Relaxed structures from a DFT study of Mn at the Σ11 (113)[1-10] symmetric tilt grain boundary in fcc Cu

They can include metastable forms and reference structures, such as a clean host or a free molecule. Learned potentials proposed many of the starting structures, and made any amorphous part.

A bicrystal and its third vector (Cu175Mn, net moment 4.5 μB), relaxed in r2SCAN:
176
Lattice="5.0567 -8.3857 -0.0001 5.0567 8.3857 -0.0001 -0.0003 0 24.0373" pbc="T T T"
Cu 5.702 -6.265 0
Cu 1.909 -2.073 0
Cu 4.438 -2.073 0
Cu 6.966 -2.074 0
Cu 3.174 2.12 0
Cu 5.702 2.12 0
Cu 8.231 2.12 0
Cu 4.438 6.312 0
Cu 3.174 -3.991 1.196
Cu 5.702 -3.991 1.196
Cu 1.909 0.202 1.196
Cu 4.436 0.202 1.195
Cu 6.967 0.202 1.195
Cu 9.495 0.202 1.196
Cu 3.173 4.395 1.196
Cu 5.702 4.394 1.196
Cu 4.438 -5.908 2.205
Cu 3.174 -1.716 2.204
Cu 5.702 -1.715 2.204
Cu 8.23 -1.716 2.204
Cu 1.909 2.478 2.205
Cu 4.437 2.477 2.204
Cu 6.967 2.477 2.204
Cu 5.702 6.67 2.204
Cu 4.438 -3.619 3.33
Cu 6.966 -3.619 3.33
Cu 0.645 0.573 3.328
Cu 3.174 0.573 3.328
Cu 5.702 0.573 3.324
Cu 8.23 0.573 3.328
Cu 4.437 4.766 3.328
Cu 6.967 4.766 3.328
Cu 5.702 -5.531 4.376
Cu 1.91 -1.34 4.373
Cu 4.439 -1.339 4.375
Cu 6.965 -1.339 4.375
Cu 3.173 2.854 4.375
Cu 5.702 2.854 4.373
Cu 8.231 2.854 4.375
Cu 4.437 7.046 4.373
Cu 3.175 -3.241 5.475
Cu 5.702 -3.241 5.478
Cu 1.91 0.952 5.472
Cu 4.44 0.952 5.469
Cu 6.964 0.952 5.469
Cu 9.494 0.952 5.472
Cu 3.172 5.145 5.475
Cu 5.702 5.144 5.472
Cu 4.438 -5.149 6.536
Cu 6.967 -5.149 6.535
Cu 0.645 -0.959 6.527
Cu 3.176 -0.958 6.53
Cu 5.702 -0.958 6.534
Cu 8.228 -0.958 6.53
Cu 4.439 3.235 6.53
Cu 6.966 3.235 6.53
Cu 5.702 -7.052 7.622
Cu 1.91 -2.86 7.628
Cu 4.439 -2.858 7.638
Cu 6.966 -2.858 7.638
Cu 3.18 1.332 7.621
Cu 5.702 1.331 7.629
Cu 8.224 1.332 7.621
Cu 4.437 5.525 7.628
Cu 3.17 -4.769 8.678
Cu 5.702 -4.772 8.688
Cu 1.91 -0.581 8.67
Cu 4.438 -0.577 8.685
Cu 6.967 -0.577 8.685
Cu 9.495 -0.581 8.67
Cu 3.178 3.617 8.678
Cu 5.702 3.608 8.675
Cu 4.427 -6.683 9.779
Cu 3.168 -2.474 9.806
Cu 5.702 -2.478 9.811
Cu 8.237 -2.474 9.806
Cu 1.921 1.703 9.779
Cu 4.443 1.71 9.802
Cu 6.962 1.71 9.802
Cu 5.702 5.883 9.792
Cu 4.426 -4.389 10.816
Cu 6.979 -4.389 10.816
Cu 0.646 -0.256 10.801
Cu 3.167 -0.2 10.822
Cu 5.703 -0.205 10.822
Cu 8.238 -0.2 10.822
Cu 4.443 3.985 10.818
Cu 6.962 3.985 10.818
Mn 5.703 -6.368 12.019
Cu 1.911 -2.138 12.019
Cu 4.436 -2.118 12.019
Cu 6.969 -2.118 12.019
Cu 3.211 2.08 12.019
Cu 5.703 2.064 12.019
Cu 8.194 2.08 12.019
Cu 4.437 6.248 12.019
Cu 4.426 -4.389 13.222
Cu 6.979 -4.389 13.222
Cu 0.646 -0.256 13.237
Cu 3.167 -0.2 13.216
Cu 5.703 -0.205 13.216
Cu 8.238 -0.2 13.216
Cu 4.444 3.985 13.22
Cu 6.962 3.985 13.22
Cu 3.168 -2.474 14.233
Cu 5.703 -2.478 14.227
Cu 8.237 -2.474 14.232
Cu 4.443 1.71 14.236
Cu 6.963 1.71 14.236
Cu 5.703 5.883 14.246
Cu 4.427 -6.683 14.259
Cu 1.921 1.703 14.259
Cu 5.703 -4.772 15.35
Cu 3.17 -4.769 15.36
Cu 1.91 -0.581 15.368
Cu 4.438 -0.577 15.353
Cu 6.967 -0.577 15.353
Cu 9.495 -0.581 15.368
Cu 3.178 3.617 15.36
Cu 5.703 3.608 15.363
Cu 5.703 -7.052 16.415
Cu 1.911 -2.86 16.41
Cu 4.439 -2.858 16.4
Cu 6.966 -2.858 16.4
Cu 3.181 1.332 16.417
Cu 5.703 1.331 16.409
Cu 8.225 1.332 16.417
Cu 4.438 5.525 16.41
Cu 4.438 -5.149 17.502
Cu 6.967 -5.149 17.502
Cu 0.646 -0.959 17.511
Cu 3.176 -0.958 17.508
Cu 5.702 -0.958 17.503
Cu 8.228 -0.958 17.508
Cu 4.439 3.235 17.508
Cu 6.966 3.235 17.508
Cu 3.175 -3.241 18.563
Cu 5.702 -3.241 18.56
Cu 1.91 0.952 18.566
Cu 4.441 0.952 18.569
Cu 6.964 0.952 18.569
Cu 9.494 0.952 18.566
Cu 3.173 5.145 18.563
Cu 5.702 5.144 18.566
Cu 5.702 -5.531 19.662
Cu 1.91 -1.34 19.665
Cu 4.439 -1.339 19.663
Cu 6.965 -1.339 19.663
Cu 3.173 2.854 19.663
Cu 5.702 2.854 19.665
Cu 8.232 2.854 19.663
Cu 4.437 7.046 19.665
Cu 4.438 -3.619 20.708
Cu 6.966 -3.619 20.708
Cu 0.645 0.573 20.71
Cu 3.174 0.573 20.71
Cu 5.702 0.573 20.714
Cu 8.23 0.573 20.71
Cu 4.437 4.766 20.71
Cu 6.967 4.766 20.71
Cu 4.438 -5.908 21.833
Cu 3.174 -1.716 21.834
Cu 5.702 -1.715 21.834
Cu 8.23 -1.716 21.834
Cu 1.909 2.478 21.833
Cu 4.437 2.477 21.834
Cu 6.967 2.477 21.834
Cu 5.702 6.67 21.834
Cu 3.174 -3.991 22.842
Cu 5.702 -3.991 22.842
Cu 1.909 0.202 22.842
Cu 4.437 0.202 22.843
Cu 6.967 0.202 22.843
Cu 9.495 0.202 22.842
Cu 3.173 4.394 22.842
Cu 5.702 4.394 22.842

A bicrystal and its third vector (Cu65Mn, net moment 4.3 μB), relaxed in r2SCAN:
66
Lattice="3.7926 -4.1928 -0.0001 3.7926 4.1928 -0.0001 -0.0007 0.0001 24.1639" pbc="T T T"
Cu 1.903 -2.067 0.001
Cu 4.431 -2.067 0.001
Cu 3.166 2.125 0.001
Cu 1.899 0.206 1.198
Cu 4.428 0.206 1.198
Cu 6.957 0.206 1.198
Cu 3.165 -1.713 2.211
Cu 5.693 -1.713 2.211
Cu 4.429 2.48 2.211
Cu 0.636 0.576 3.338
Cu 3.164 0.577 3.336
Cu 5.694 0.577 3.336
Cu 1.902 -1.335 4.389
Cu 4.429 -1.336 4.389
Cu 3.164 2.858 4.389
Cu 3.164 -3.238 5.492
Cu 1.901 0.955 5.492
Cu 4.429 0.953 5.484
Cu 3.167 -0.953 6.558
Cu 5.691 -0.953 6.558
Cu 4.429 3.237 6.552
Cu 3.169 1.335 7.65
Cu 5.689 1.335 7.65
Cu 4.429 -2.858 7.652
Cu 1.9 -0.576 8.709
Cu 4.429 -0.575 8.722
Cu 6.959 -0.576 8.708
Cu 3.158 -2.477 9.821
Cu 1.908 1.716 9.821
Cu 4.429 1.699 9.835
Cu 0.636 -0.241 10.853
Cu 3.148 -0.192 10.873
Cu 5.71 -0.192 10.873
Mn 4.43 -2.165 12.082
Cu 3.19 2.07 12.083
Cu 5.671 2.07 12.082
Cu 0.639 -0.241 13.312
Cu 3.151 -0.193 13.293
Cu 5.713 -0.193 13.292
Cu 3.16 -2.477 14.344
Cu 1.91 1.716 14.344
Cu 4.431 1.698 14.331
Cu 4.431 -0.575 15.443
Cu 1.902 -0.576 15.457
Cu 6.961 -0.576 15.457
Cu 4.431 -2.858 16.512
Cu 3.171 1.335 16.515
Cu 5.691 1.335 16.515
Cu 3.169 -0.954 17.607
Cu 5.693 -0.954 17.607
Cu 4.431 3.237 17.613
Cu 3.166 -3.238 18.674
Cu 1.903 0.955 18.674
Cu 4.431 0.953 18.681
Cu 1.904 -1.335 19.776
Cu 4.431 -1.336 19.776
Cu 3.166 2.858 19.776
Cu 0.638 0.576 20.827
Cu 3.166 0.577 20.829
Cu 5.696 0.577 20.829
Cu 3.167 -1.713 21.954
Cu 5.694 -1.713 21.954
Cu 4.431 2.48 21.955
Cu 1.902 0.206 22.967
Cu 4.431 0.206 22.968
Cu 6.961 0.206 22.967

A bicrystal and its third vector (Cu43Mn, net moment 4.4 μB), relaxed in r2SCAN:
44
Lattice="5.0567 0 0.0001 -1.2642 4.1928 0 0.0004 0 24.1638" pbc="T T T"
Cu 0.642 2.121 0
Cu 3.171 2.12 0
Cu 1.906 0.201 1.196
Cu 4.433 0.201 1.197
Cu -0.623 2.475 2.21
Cu 1.905 2.475 2.208
Cu 0.641 0.571 3.331
Cu 3.169 0.572 3.334
Cu 0.641 2.854 4.384
Cu 3.169 2.853 4.384
Cu 1.902 0.953 5.48
Cu 4.435 0.952 5.479
Cu -0.623 3.239 6.546
Cu 1.903 3.239 6.545
Cu 0.642 1.337 7.641
Cu 3.167 1.336 7.628
Cu 0.642 3.622 8.706
Cu 3.165 3.617 8.693
Cu 1.911 1.721 9.815
Cu 4.427 1.702 9.796
Cu -0.634 3.954 10.844
Cu 1.905 4.016 10.87
Mn 0.644 2.012 12.082
Cu 3.17 2.096 12.082
Cu -0.633 3.954 13.321
Cu 1.906 4.016 13.294
Cu 1.911 1.721 14.349
Cu 4.428 1.701 14.369
Cu 0.643 3.622 15.459
Cu 3.165 3.617 15.471
Cu 0.642 1.337 16.523
Cu 3.168 1.336 16.536
Cu -0.622 3.239 17.618
Cu 1.904 3.239 17.619
Cu 1.903 0.953 18.685
Cu 4.435 0.952 18.685
Cu 0.641 2.854 19.78
Cu 3.17 2.853 19.78
Cu 0.642 0.571 20.833
Cu 3.17 0.571 20.831
Cu -0.622 2.475 21.954
Cu 1.906 2.475 21.956
Cu 1.907 0.201 22.968
Cu 4.434 0.201 22.968
